Relaxed crystal structures

Bi4O4Se3 (Amm2), relaxed in rev-vdW-DF2:
{"group": "Amm2", "cell": {"a": 8.403, "b": 3.944, "c": 13.214}, "sites": [["Bi", "2a", 0, 0, 0], ["Bi", "2b", 0.5, 0, 0.0164], ["Bi", "4c", 0.234, 0, 0.6901], ["O", "2a", 0, 0, 0.5855], ["O", "2b", 0.5, 0, 0.616], ["O", "4c", 0.2409, 0, 0.0873], ["Se", "2a", 0, 0, 0.3035], ["Se", "4c", 0.3507, 0, 0.3558]]}

YBiO3 (R3c), relaxed in rev-vdW-DF2:
{"group": "R3c", "cell": {"a": 6.003, "c": 15.037}, "sites": [["Y", "6a", 0, 0, 0], ["Bi", "6a", 0, 0, 0.2161], ["O", "18b", 0.0345, 0.2944, 0.1084]]}

BiScS3 (R3c), relaxed in rev-vdW-DF2:
{"group": "R3c", "cell": {"a": 6.815, "c": 17.7}, "sites": [["Bi", "6a", 0, 0, 0], ["Sc", "6a", 0, 0, 0.2023], ["S", "18b", 0.0613, 0.3463, 0.2764]]}

BiScS3 (Pnma), relaxed in rev-vdW-DF2:
{"group": "Pnma", "cell": {"a": 7.107, "b": 9.592, "c": 6.534}, "sites": [["Bi", "4c", 0.0617, 0.25, 0.4787], ["Sc", "4a", 0, 0, 0], ["S", "4c", 0.4585, 0.25, 0.63], ["S", "8d", 0.1864, 0.5604, 0.676]]}
